Relaxed structures: Pm-3m CuAu3(100) on F-43m ZnTe(100)

5 cells of CuAu3(100) on 4 of ZnTe(100), with [02-1] along [01-1]; the film is strained by −3.8% and −3.8% in the plane and +5.5% along its normal. The learned potential PET-MAD placed the film on the substrate, for up to three pairs of terminations. DFT then relaxed up to 6 Å on each side of the interface, with the rest of the substrate held and the rest of the film rigid, and the same atoms of each slab alone.

The interface (45 Au, 15 Cu, 24 Te and 24 Zn atoms), relaxed in r2SCAN+rVV10:
108
Lattice="0 8.606 0 -8.606 0 0 0 0 43.2" pbc="T T F"
Zn -0.003 0.005 7.359
Te -4.299 1.874 7.404
Te -8.604 2.439 7.407
Zn -4.306 4.308 7.359
Te -8.602 6.177 7.404
Te -4.301 6.742 7.407
Zn -6.45 2.152 8.996
Zn -2.15 2.154 8.998
Zn -6.452 6.457 8.998
Zn -2.147 6.455 8.996
Te -6.468 0.002 10.534
Te -2.138 0 10.534
Te -6.441 4.303 10.534
Te -2.165 4.304 10.534
Zn -4.303 0 12.059
Zn 0 0 12.059
Zn -4.303 4.303 12.059
Zn 0 4.303 12.059
Te -4.303 2.151 13.58
Te 0 2.151 13.58
Te -4.303 6.455 13.58
Te 0 6.455 13.58
Zn -6.455 2.151 15.101
Zn -2.151 2.151 15.101
Zn -6.455 6.455 15.101
Zn -2.151 6.455 15.101
Te -6.455 0 16.623
Te -2.151 0 16.623
Te -6.455 4.303 16.623
Te -2.151 4.303 16.623
Zn -4.303 0 18.144
Zn 0 0 18.144
Zn -4.303 4.303 18.144
Zn 0 4.303 18.144
Te -4.315 2.139 19.65
Te -8.585 2.166 19.669
Te -0.021 6.44 19.669
Te -4.295 6.466 19.653
Zn -2.158 2.083 21.145
Zn -6.433 2.249 21.216
Zn -2.174 6.347 21.214
Zn -6.455 6.532 21.152
Te -6.694 0.05 22.705
Te -2.375 4.183 22.728
Te -6.205 4.42 22.712
Te -1.885 8.558 22.677
Zn -8.585 4.274 23.697
Zn -4.279 8.594 23.689
Au -4.251 4.27 25.12
Au -2.475 0.9 25.289
Au -7.747 2.459 25.315
Au -0.761 6.094 25.327
Au -6.025 7.619 25.293
Cu -1.682 3.487 25.406
Cu -6.826 5.044 25.382
Cu -8.547 8.575 25.375
Cu -5.113 1.694 25.52
Cu -3.392 6.852 25.515
Au -3.386 2.57 27.393
Au -5.967 3.403 27.428
Au -2.532 5.141 27.437
Au -5.113 5.97 27.394
Au -6.841 0.826 27.474
Au -0.818 1.692 27.471
Au -8.553 4.272 27.491
Au -7.681 6.85 27.477
Au -1.66 7.718 27.482
Au -4.251 8.574 27.473
Au -2.542 0.845 29.583
Cu -5.106 1.697 29.565
Au -7.685 2.544 29.592
Cu -1.666 3.41 29.552
Au -4.25 4.27 29.561
Cu -6.831 5.134 29.552
Au -0.811 6 29.596
Cu -3.394 6.847 29.567
Au -5.957 7.702 29.583
Cu -8.553 8.575 29.582
Au -6.831 0.829 31.7
Au -0.806 1.69 31.701
Au -3.389 2.55 31.7
Au -5.97 3.412 31.701
Au -8.552 4.272 31.7
Au -2.527 5.133 31.701
Au -5.11 5.993 31.7
Au -7.691 6.854 31.701
Au -1.667 7.714 31.7
Au -4.249 8.575 31.701
Au -2.525 0.826 33.799
Cu -5.108 1.689 33.833
Au -7.688 2.548 33.799
Cu -1.666 3.41 33.833
Au -4.246 4.269 33.799
Cu -6.83 5.131 33.833
Au -0.803 5.99 33.799
Cu -3.387 6.853 33.833
Au -5.967 7.711 33.799
Cu -8.551 8.574 33.833
Au -6.826 0.821 35.909
Au -0.802 1.681 35.909
Au -3.384 2.542 35.909
Au -5.965 3.402 35.909
Au -8.547 4.263 35.909
Au -2.523 5.123 35.909
Au -5.105 5.984 35.909
Au -7.686 6.845 35.909
Au -1.663 7.705 35.909
Au -4.244 8.566 35.909

The strained slab of Pm-3m CuAu3(100) alone (45 Au and 15 Cu atoms), relaxed in r2SCAN+rVV10:
60
Lattice="0 8.606 0 -8.606 0 0 0 0 24" pbc="T T F"
Au -2.522 0.83 6.716
Au -7.686 2.549 6.716
Au -4.24 4.269 6.716
Au -0.799 5.99 6.716
Au -5.964 7.712 6.716
Cu -5.103 1.688 6.906
Cu -1.661 3.41 6.906
Cu -6.824 5.13 6.906
Cu -3.381 6.852 6.907
Cu -8.546 8.573 6.906
Au -6.825 0.829 8.864
Au -0.801 1.689 8.865
Au -3.383 2.55 8.866
Au -5.964 3.41 8.863
Au -8.546 4.271 8.865
Au -2.522 5.131 8.865
Au -5.104 5.992 8.864
Au -7.686 6.853 8.864
Au -1.661 7.713 8.863
Au -4.243 8.573 8.864
Au -2.523 0.83 10.988
Cu -5.105 1.691 10.953
Au -7.686 2.552 10.988
Cu -1.663 3.412 10.954
Au -4.246 4.273 10.988
Cu -6.827 5.134 10.953
Au -0.802 5.995 10.988
Cu -3.384 6.854 10.953
Au -5.965 7.716 10.988
Cu -8.547 8.576 10.953
Au -6.827 0.832 13.098
Au -0.803 1.693 13.1
Au -3.385 2.553 13.098
Au -5.966 3.414 13.1
Au -8.549 4.274 13.098
Au -2.524 5.136 13.1
Au -5.106 5.996 13.098
Au -7.687 6.857 13.1
Au -1.664 7.717 13.098
Au -4.245 8.578 13.1
Au -2.521 0.829 15.197
Cu -5.105 1.692 15.231
Au -7.684 2.55 15.197
Cu -1.662 3.413 15.231
Au -4.242 4.272 15.197
Cu -6.826 5.134 15.231
Au -0.8 5.993 15.197
Cu -3.383 6.856 15.231
Au -5.963 7.714 15.197
Cu -8.547 8.577 15.231
Au -6.822 0.823 17.308
Au -0.798 1.684 17.307
Au -3.38 2.545 17.308
Au -5.962 3.405 17.307
Au -8.544 4.266 17.308
Au -2.519 5.126 17.307
Au -5.101 5.987 17.308
Au -7.683 6.847 17.307
Au -1.659 7.708 17.308
Au -4.24 8.569 17.307

The interface (45 Au, 15 Cu, 24 Te and 24 Zn atoms), relaxed in r2SCAN+rVV10:
108
Lattice="0 8.606 0 -8.606 0 0 0 0 43.2" pbc="T T F"
Te -4.298 2.135 6.678
Te -8.601 6.438 6.678
Zn -5.872 2.158 8.605
Zn -2.727 2.161 8.61
Zn -7.03 6.464 8.61
Zn -1.569 6.461 8.605
Te -6.455 0.009 10.001
Te -2.15 0.004 9.999
Te -6.453 4.307 9.999
Te -2.152 4.312 10.001
Zn 0 0.021 11.539
Zn -8.605 4.281 11.537
Zn -4.303 4.324 11.539
Zn -4.302 8.584 11.537
Te -4.303 2.151 13.051
Te 0 2.151 13.051
Te -4.303 6.455 13.051
Te 0 6.455 13.051
Zn -6.455 2.151 14.572
Zn -2.151 2.151 14.572
Zn -6.455 6.455 14.572
Zn -2.151 6.455 14.572
Te -6.455 0 16.093
Te -2.151 0 16.093
Te -6.455 4.303 16.093
Te -2.151 4.303 16.093
Zn -4.303 0 17.615
Zn 0 0 17.615
Zn -4.303 4.303 17.615
Zn 0 4.303 17.615
Te -4.303 2.151 19.136
Te 0 2.151 19.136
Te -4.303 6.455 19.136
Te 0 6.455 19.136
Zn -6.501 2.143 20.645
Zn -2.108 2.17 20.651
Zn -2.2 6.444 20.652
Zn -6.409 6.467 20.656
Te -6.525 0.009 22.186
Te -2.179 0.004 22.168
Te -6.418 4.299 22.168
Te -2.035 4.313 22.185
Zn -4.201 3.639 23.63
Zn -4.348 0.677 23.664
Zn -0.107 7.799 23.772
Zn -8.38 5.156 23.859
Te -0.081 2.177 24.279
Te -4.347 6.444 24.263
Au -4.404 2.188 25.702
Au -6.313 5.581 25.899
Cu -0.116 6.529 25.928
Au -2.507 7.523 25.91
Au -7.681 0.335 25.956
Au -1.046 4.069 25.96
Cu -1.806 1.454 26.133
Cu -6.987 3.014 26.118
Cu -3.606 4.757 26.111
Cu -5.149 8.212 26.106
Au -3.508 0.519 28.091
Au -6.083 1.342 28.083
Au -2.689 3.104 28.108
Au -5.272 3.922 28.055
Au -7.832 4.805 28.12
Au -1.808 5.671 28.105
Au -6.959 7.382 28.142
Au -0.941 8.248 28.103
Au -0.082 2.22 28.2
Au -4.386 6.516 28.164
Cu -1.814 1.376 30.237
Au -4.394 2.226 30.239
Cu -6.964 3.067 30.234
Cu -3.543 4.799 30.233
Cu -0.083 6.529 30.23
Au -2.65 7.381 30.249
Cu -5.227 8.249 30.241
Au -7.829 0.482 30.257
Au -0.945 3.969 30.258
Au -6.117 5.654 30.253
Au -3.526 0.499 32.373
Au -6.107 1.36 32.374
Au -0.084 2.22 32.373
Au -2.665 3.081 32.374
Au -5.247 3.941 32.373
Au -7.829 4.803 32.374
Au -1.805 5.662 32.373
Au -4.386 6.524 32.374
Au -6.969 7.384 32.373
Au -0.944 8.245 32.374
Au -7.826 0.496 34.471
Cu -1.804 1.359 34.506
Au -4.383 2.217 34.471
Cu -6.967 3.08 34.506
Au -0.941 3.938 34.471
Cu -3.525 4.801 34.506
Au -6.105 5.66 34.471
Cu -0.082 6.522 34.506
Au -2.662 7.381 34.471
Cu -5.246 8.244 34.506
Au -3.521 0.49 36.582
Au -6.103 1.351 36.581
Au -0.079 2.211 36.582
Au -2.66 3.072 36.581
Au -5.242 3.933 36.582
Au -7.824 4.793 36.581
Au -1.8 5.654 36.582
Au -4.382 6.514 36.581
Au -6.964 7.375 36.582
Au -0.939 8.235 36.581

The interface (45 Au, 15 Cu, 24 Te and 24 Zn atoms), relaxed in r2SCAN+rVV10:
108
Lattice="0 8.606 0 -8.606 0 0 0 0 43.2" pbc="T T F"
Zn -0.003 0.005 7.192
Te -4.299 1.874 7.237
Te -8.604 2.439 7.24
Zn -4.306 4.308 7.192
Te -8.602 6.177 7.237
Te -4.301 6.742 7.24
Zn -6.45 2.152 8.829
Zn -2.15 2.154 8.831
Zn -6.452 6.457 8.831
Zn -2.147 6.455 8.829
Te -6.468 0.002 10.367
Te -2.138 0 10.367
Te -6.441 4.303 10.367
Te -2.165 4.304 10.367
Zn -4.303 0 11.892
Zn 0 0 11.892
Zn -4.303 4.303 11.892
Zn 0 4.303 11.892
Te -4.303 2.151 13.413
Te 0 2.151 13.413
Te -4.303 6.455 13.413
Te 0 6.455 13.413
Zn -6.455 2.151 14.934
Zn -2.151 2.151 14.934
Zn -6.455 6.455 14.934
Zn -2.151 6.455 14.934
Te -6.455 0 16.456
Te -2.151 0 16.456
Te -6.455 4.303 16.456
Te -2.151 4.303 16.456
Zn -4.303 0 17.977
Zn 0 0 17.977
Zn -4.303 4.303 17.977
Zn 0 4.303 17.977
Te -4.319 2.143 19.492
Te -8.6 2.162 19.496
Te -0.008 6.442 19.492
Te -4.288 6.462 19.495
Zn -6.458 2.126 21.045
Zn -2.163 2.17 20.993
Zn -6.453 6.441 20.99
Zn -2.144 6.451 21.046
Te -1.91 0.044 22.523
Te -6.21 4.316 22.534
Te -6.672 8.55 22.547
Te -2.37 4.282 22.561
Zn -8.583 4.253 23.546
Zn -4.28 8.555 23.536
Au -8.529 8.541 25.341
Au -2.489 0.791 25.353
Au -5.088 1.676 25.447
Au -7.679 2.491 25.409
Au -1.658 3.379 25.395
Au -4.222 4.238 25.374
Au -6.792 5.089 25.355
Au -0.778 5.987 25.437
Au -3.37 6.806 25.434
Au -5.967 7.68 25.391
Cu -0.791 1.662 27.432
Cu -7.658 6.817 27.437
Au -6.834 0.795 27.51
Au -3.337 2.512 27.493
Cu -5.934 3.368 27.483
Au -8.514 4.24 27.515
Cu -2.512 5.108 27.491
Au -5.116 5.943 27.49
Au -1.626 7.699 27.506
Cu -4.228 8.536 27.482
Au -2.5 0.797 29.616
Au -5.08 1.655 29.611
Au -7.664 2.511 29.623
Au -1.636 3.378 29.615
Au -4.222 4.236 29.614
Au -6.808 5.099 29.624
Au -0.783 5.966 29.618
Au -3.369 6.819 29.605
Au -5.946 7.678 29.608
Au -8.526 8.54 29.626
Au -6.804 0.795 31.73
Cu -0.782 1.657 31.75
Au -3.361 2.516 31.73
Cu -5.945 3.379 31.75
Au -8.525 4.237 31.73
Cu -2.503 5.1 31.75
Au -5.082 5.959 31.73
Cu -7.666 6.821 31.75
Au -1.64 7.68 31.73
Cu -4.224 8.542 31.75
Au -2.497 0.791 33.855
Au -5.078 1.652 33.855
Au -7.661 2.512 33.855
Au -1.636 3.373 33.855
Au -4.218 4.234 33.855
Au -6.799 5.095 33.855
Au -0.776 5.955 33.855
Au -3.357 6.816 33.855
Au -5.939 7.676 33.855
Au -8.521 8.537 33.855
Cu -0.772 1.652 35.824
Cu -5.936 3.373 35.824
Cu -2.493 5.094 35.824
Cu -7.657 6.815 35.824
Cu -4.214 8.537 35.824
Au -6.798 0.789 36.04
Au -3.355 2.51 36.04
Au -8.519 4.231 36.04
Au -5.077 5.953 36.04
Au -1.634 7.674 36.04

The strained slab of Pm-3m CuAu3(100) alone (45 Au and 15 Cu atoms), relaxed in r2SCAN+rVV10:
60
Lattice="0 8.606 0 -8.606 0 0 0 0 24" pbc="T T F"
Au -2.496 0.793 6.71
Au -5.078 1.653 6.71
Au -7.659 2.514 6.709
Au -1.635 3.374 6.709
Au -4.217 4.235 6.709
Au -6.798 5.095 6.709
Au -0.774 5.956 6.708
Au -3.356 6.816 6.71
Au -5.938 7.677 6.709
Au -8.52 8.538 6.709
Cu -0.775 1.655 8.737
Cu -5.939 3.376 8.738
Cu -2.496 5.097 8.737
Cu -7.66 6.818 8.737
Cu -4.217 8.539 8.738
Au -6.8 0.794 8.788
Au -3.357 2.516 8.788
Au -8.521 4.237 8.788
Au -5.079 5.957 8.788
Au -1.635 7.679 8.788
Au -2.498 0.797 10.885
Au -5.08 1.658 10.885
Au -7.661 2.518 10.885
Au -1.637 3.379 10.885
Au -4.219 4.239 10.886
Au -6.801 5.1 10.885
Au -0.777 5.961 10.885
Au -3.358 6.822 10.885
Au -5.94 7.682 10.885
Au -8.522 8.543 10.885
Au -6.801 0.8 13
Cu -0.779 1.662 13.019
Au -3.358 2.521 13
Cu -5.942 3.383 13.019
Au -8.522 4.242 13
Cu -2.5 5.104 13.019
Au -5.079 5.963 13
Cu -7.663 6.826 13.019
Au -1.637 7.684 13
Cu -4.221 8.547 13.019
Au -2.494 0.796 15.125
Au -5.075 1.657 15.124
Au -7.658 2.517 15.125
Au -1.633 3.378 15.124
Au -4.215 4.238 15.125
Au -6.796 5.099 15.124
Au -0.773 5.959 15.125
Au -3.354 6.821 15.124
Au -5.936 7.681 15.125
Au -8.518 8.542 15.124
Cu -0.769 1.656 17.093
Cu -5.933 3.378 17.093
Cu -2.49 5.099 17.093
Cu -7.654 6.82 17.093
Cu -4.211 8.541 17.093
Au -6.795 0.794 17.309
Au -3.352 2.515 17.309
Au -8.516 4.236 17.309
Au -5.074 5.957 17.309
Au -1.631 7.678 17.309
